Relaxed structures: Y2Se2Te

In Y2Se2Te, a fraction x of the Se atoms was replaced by S. Every composition used one cell of 10 atoms with 4 of these sites, and the atoms and the lattice relaxed.

Y2Se2Te (Immm), relaxed in HSE06 (our DFT code):
{"group": "Immm", "cell": {"a": 4.235, "b": 5.638, "c": 13.461}, "sites": [["Se", "4j", 0, 0.5, 0.1939], ["Te", "2b", 0, 0.5, 0.5], ["Y", "4i", 0, 0, 0.1647]]}

Y2Se2Te (Immm), relaxed in PBEsol (our DFT code):
{"group": "Immm", "cell": {"a": 4.178, "b": 5.6, "c": 13.188}, "sites": [["Se", "4j", 0, 0.5, 0.1891], ["Te", "2b", 0, 0.5, 0.5], ["Y", "4i", 0, 0, 0.1666]]}

Y2Se2Te (Immm), relaxed in LDA (GPAW):
{"group": "Immm", "cell": {"a": 4.135, "b": 5.544, "c": 13.014}, "sites": [["Se", "4j", 0, 0.5, 0.1879], ["Te", "2b", 0, 0.5, 0.5], ["Y", "4i", 0, 0, 0.1668]]}

Y2Se2Te (started in Immm), relaxed in MS0 (VASP):
{"group": "C2/m", "cell": {"a": 7.076, "b": 13.555, "c": 4.258, "beta": 126.98}, "sites": [["Se", "4h", 0, 0.3049, 0.5], ["Te", "2c", 0, 0, 0.5], ["Y", "4g", 0, 0.1641, 0]]}

Y2Se2Te (Immm), relaxed in HSE12 (our DFT code):
{"group": "Immm", "cell": {"a": 4.235, "b": 5.633, "c": 13.465}, "sites": [["Se", "4j", 0, 0.5, 0.1943], ["Te", "2b", 0, 0.5, 0.5], ["Y", "4i", 0, 0, 0.1646]]}

Y4Se3STe2 (C2), relaxed in PBEsol (our DFT code):
{"group": "C2", "cell": {"a": 6.926, "b": 13.203, "c": 6.926, "beta": 106.08}, "sites": [["S", "2b", 0, 0.0504, 0.5], ["Se", "2a", 0, 0.5623, 0], ["Se", "2a", 0, 0.94, 0], ["Se", "2b", 0, 0.4402, 0.5], ["Te", "2a", 0, 0.2509, 0], ["Te", "2b", 0, 0.7502, 0.5], ["Y", "4c", 0.2437, 0.0846, 0.2557], ["Y", "4c", 0.249, 0.9184, 0.749]]}

Y4Se3STe2 (C2), relaxed in r2SCAN (our DFT code):
{"group": "C2", "cell": {"a": 7.0, "b": 13.455, "c": 7.0, "beta": 105.65}, "sites": [["S", "2a", 0, 0.5474, 0], ["Se", "2a", 0, 0.944, 0], ["Se", "2b", 0, 0.0584, 0.5], ["Se", "2b", 0, 0.4439, 0.5], ["Te", "2a", 0, 0.25, 0], ["Te", "2b", 0, 0.7508, 0.5], ["Y", "4c", 0.2437, 0.5859, 0.7557], ["Y", "4c", 0.2488, 0.4169, 0.2489]]}

Y2SeSTe (Imm2), relaxed in HSE06 (our DFT code):
{"group": "Imm2", "cell": {"a": 4.206, "b": 5.513, "c": 13.434}, "sites": [["S", "2b", 0, 0.5, 0.7985], ["Se", "2b", 0, 0.5, 0.195], ["Te", "2b", 0, 0.5, 0.5009], ["Y", "2a", 0, 0, 0.169], ["Y", "2a", 0, 0, 0.8367]]}

Y2SeSTe (Imm2), relaxed in PBEsol (our DFT code):
{"group": "Imm2", "cell": {"a": 4.151, "b": 5.479, "c": 13.182}, "sites": [["S", "2b", 0, 0.5, 0.8025], ["Se", "2b", 0, 0.5, 0.1904], ["Te", "2b", 0, 0.5, 0.5011], ["Y", "2a", 0, 0, 0.1708], ["Y", "2a", 0, 0, 0.8353]]}

Y2SeSTe (Imm2), relaxed in r2SCAN (our DFT code):
{"group": "Imm2", "cell": {"a": 4.215, "b": 5.521, "c": 13.431}, "sites": [["S", "2b", 0, 0.5, 0.7993], ["Se", "2b", 0, 0.5, 0.1943], ["Te", "2b", 0, 0.5, 0.5008], ["Y", "2a", 0, 0, 0.1691], ["Y", "2a", 0, 0, 0.8364]]}

Y2SeSTe (Imm2), relaxed in LDA (GPAW):
{"group": "Imm2", "cell": {"a": 4.109, "b": 5.425, "c": 13.01}, "sites": [["S", "2b", 0, 0.5, 0.8036], ["Se", "2b", 0, 0.5, 0.1893], ["Te", "2b", 0, 0.5, 0.5012], ["Y", "2a", 0, 0, 0.1709], ["Y", "2a", 0, 0, 0.8351]]}

Y2SeSTe (started in Imm2), relaxed in MS0 (VASP):
{"group": "C2", "cell": {"a": 6.957, "b": 13.519, "c": 4.225, "beta": 127.38}, "sites": [["S", "2b", 0, 0.2978, 0.5], ["Se", "2b", 0, 0.6958, 0.5], ["Te", "2b", 0, 0.0007, 0.5], ["Y", "2a", 0, 0.1685, 0], ["Y", "2a", 0, 0.8371, 0]]}

Y2SeSTe (Imm2), relaxed in HSE12 (our DFT code):
{"group": "Imm2", "cell": {"a": 4.206, "b": 5.508, "c": 13.436}, "sites": [["S", "2b", 0, 0.5, 0.7982], ["Se", "2b", 0, 0.5, 0.1953], ["Te", "2b", 0, 0.5, 0.5009], ["Y", "2a", 0, 0, 0.1688], ["Y", "2a", 0, 0, 0.8369]]}

Y4SeS3Te2 (C2), relaxed in PBEsol (our DFT code):
{"group": "C2", "cell": {"a": 6.799, "b": 13.243, "c": 6.799, "beta": 104.91}, "sites": [["S", "2a", 0, 0.5503, 0], ["S", "2a", 0, 0.9527, 0], ["S", "2b", 0, 0.0503, 0.5], ["Se", "2b", 0, 0.4398, 0.5], ["Te", "2a", 0, 0.2508, 0], ["Te", "2b", 0, 0.7503, 0.5], ["Y", "4c", 0.2441, 0.9188, 0.7557], ["Y", "4c", 0.2494, 0.0841, 0.2495]]}

Y4SeS3Te2 (C2), relaxed in r2SCAN (our DFT code):
{"group": "C2", "cell": {"a": 6.87, "b": 13.473, "c": 6.87, "beta": 104.51}, "sites": [["S", "2a", 0, 0.5476, 0], ["S", "2b", 0, 0.0477, 0.5], ["S", "2b", 0, 0.4552, 0.5], ["Se", "2a", 0, 0.9433, 0], ["Te", "2a", 0, 0.2501, 0], ["Te", "2b", 0, 0.7507, 0.5], ["Y", "4c", 0.244, 0.4175, 0.2557], ["Y", "4c", 0.2491, 0.5851, 0.7493]]}

Y2S2Te (Immm), relaxed in HSE06 (our DFT code):
{"group": "Immm", "cell": {"a": 4.19, "b": 5.341, "c": 13.488}, "sites": [["S", "4j", 0, 0.5, 0.2047], ["Te", "2b", 0, 0.5, 0.5], ["Y", "4i", 0, 0, 0.1662]]}

Y2S2Te (Immm), relaxed in LDA (GPAW):
{"group": "Immm", "cell": {"a": 4.093, "b": 5.266, "c": 13.096}, "sites": [["S", "4j", 0, 0.5, 0.2002], ["Te", "2b", 0, 0.5, 0.5], ["Y", "4i", 0, 0, 0.1675]]}

Y2S2Te (started in Immm), relaxed in MS0 (VASP):
{"group": "C2/m", "cell": {"a": 6.814, "b": 13.557, "c": 4.208, "beta": 128.12}, "sites": [["S", "4h", 0, 0.295, 0.5], ["Te", "2c", 0, 0, 0.5], ["Y", "4g", 0, 0.166, 0]]}

Y2S2Te (Immm), relaxed in HSE12 (our DFT code):
{"group": "Immm", "cell": {"a": 4.189, "b": 5.336, "c": 13.489}, "sites": [["S", "4j", 0, 0.5, 0.2049], ["Te", "2b", 0, 0.5, 0.5], ["Y", "4i", 0, 0, 0.166]]}
